Relaxed structures: Pm-3m KTaO3(100) on I-42m Cu2CdSnS4(001)

2 cells of KTaO3(100) on 1 of Cu2CdSnS4(001), with [011] along [100]; the film is strained by −1.3% and −1.3% in the plane and +0.7% along its normal. The learned potential PET-MAD placed the film on the substrate, for up to three pairs of terminations. DFT then relaxed up to 6 Å on each side of the interface, with the rest of the substrate held and the rest of the film rigid, and the same atoms of each slab alone.

The interface (5 Cd, 10 Cu, 10 K, 30 O, 20 S, 5 Sn and 10 Ta atoms), relaxed in r2SCAN+rVV10:
90
Lattice="5.559 0 0 0 5.559 0 0 0 61.44" pbc="T T F"
Cu 0.001 2.786 6.777
S 4.006 1.345 6.856
S 1.565 4.215 6.856
Cd 0.002 0 8.362
Sn 2.784 2.78 8.391
S 1.438 1.434 9.918
S 4.131 4.121 9.918
Cu 0.003 2.775 11.093
Cu 2.784 5.553 11.09
S 4.217 1.342 12.29
S 1.342 4.217 12.29
Sn 0 0 13.81
Cd 2.78 2.78 13.81
S 1.342 1.342 15.329
S 4.217 4.217 15.329
Cu 2.78 0 16.524
Cu 0 2.78 16.524
S 4.122 1.437 17.718
S 1.437 4.122 17.718
Cd 0 0 19.238
Sn 2.78 2.78 19.238
S 1.437 1.437 20.758
S 4.122 4.122 20.758
Cu 2.78 0 21.952
Cu 0 2.78 21.952
S 4.217 1.342 23.146
S 1.342 4.217 23.146
Sn 0 0 24.666
Cd 2.78 2.78 24.666
S 1.342 1.342 26.186
S 4.217 4.217 26.186
Cu 0 2.779 27.369
Cu 2.778 5.558 27.381
S 4.137 1.43 28.563
S 1.426 4.122 28.566
Sn 2.78 2.772 30.065
Cd 5.541 5.539 30.106
S 1.53 1.351 31.583
S 4.039 4.155 31.623
Cu 0.002 2.743 32.333
K 2.803 2.643 34.154
O 0.016 2.66 34.313
Ta 0.023 2.647 36.122
O 1.455 1.239 36.245
O 4.149 1.24 36.24
O 1.458 4.052 36.244
O 4.15 4.055 36.255
Ta 2.803 5.426 36.516
K 2.803 2.647 38.335
K 0.023 5.426 38.316
O 0.023 2.646 38.385
O 2.801 5.428 38.363
O 1.413 1.257 40.371
O 4.192 1.257 40.371
Ta 0.023 2.647 40.371
O 1.413 4.036 40.371
O 4.192 4.036 40.371
Ta 2.802 5.426 40.371
O 0.023 2.647 42.375
K 2.802 2.647 42.375
K 0.023 5.426 42.375
O 2.802 5.426 42.375
O 1.413 1.257 44.38
O 4.192 1.257 44.38
Ta 0.023 2.647 44.38
O 1.413 4.036 44.38
O 4.192 4.036 44.38
Ta 2.802 5.426 44.38
O 0.023 2.647 46.385
K 2.802 2.647 46.385
K 0.023 5.426 46.385
O 2.802 5.426 46.385
O 1.413 1.257 48.39
O 4.192 1.257 48.39
Ta 0.023 2.647 48.39
O 1.413 4.036 48.39
O 4.192 4.036 48.39
Ta 2.802 5.426 48.39
O 0.022 2.65 50.41
K 0.024 5.428 50.431
O 2.802 5.426 50.356
K 2.803 2.648 50.452
Ta 0.022 2.647 52.257
O 1.361 1.276 52.554
O 4.238 1.276 52.556
O 1.359 4.02 52.559
O 4.237 4.017 52.562
Ta 2.802 5.426 52.717
O 2.801 5.43 54.501
K 0.022 5.425 54.665

The strained slab of Pm-3m KTaO3(100) alone (10 K, 30 O and 10 Ta atoms), relaxed in r2SCAN+rVV10:
50
Lattice="5.559 0 0 0 5.559 0 0 0 33.6" pbc="T T F"
K 2.807 2.636 6.563
O 0.03 2.634 6.687
Ta 0.028 2.634 8.472
O 1.468 1.225 8.618
O 4.149 1.225 8.617
O 1.469 4.042 8.618
O 4.149 4.043 8.617
Ta 2.808 5.414 8.93
K 0.029 5.414 10.733
O 0.028 2.634 10.812
K 2.808 2.634 10.753
O 2.808 5.414 10.771
O 1.418 1.245 12.789
O 4.197 1.245 12.789
Ta 0.028 2.634 12.789
O 1.418 4.024 12.789
O 4.197 4.024 12.789
Ta 2.807 5.414 12.789
O 0.028 2.634 14.794
K 2.807 2.634 14.794
K 0.028 5.414 14.794
O 2.807 5.414 14.794
O 1.418 1.245 16.799
O 4.197 1.245 16.799
Ta 0.028 2.634 16.799
O 1.418 4.024 16.799
O 4.197 4.024 16.799
Ta 2.807 5.414 16.799
O 0.028 2.634 18.804
K 2.807 2.634 18.804
K 0.028 5.414 18.804
O 2.807 5.414 18.804
O 1.418 1.245 20.808
O 4.197 1.245 20.808
Ta 0.028 2.634 20.808
O 1.418 4.024 20.808
O 4.197 4.024 20.808
Ta 2.807 5.414 20.808
O 0.027 2.638 22.829
K 0.029 5.416 22.85
O 2.807 5.414 22.774
K 2.808 2.636 22.87
Ta 0.027 2.635 24.675
O 1.367 1.264 24.972
O 4.243 1.264 24.974
O 1.365 4.008 24.978
O 4.242 4.005 24.98
Ta 2.807 5.413 25.136
O 2.806 5.418 26.92
K 0.027 5.413 27.084
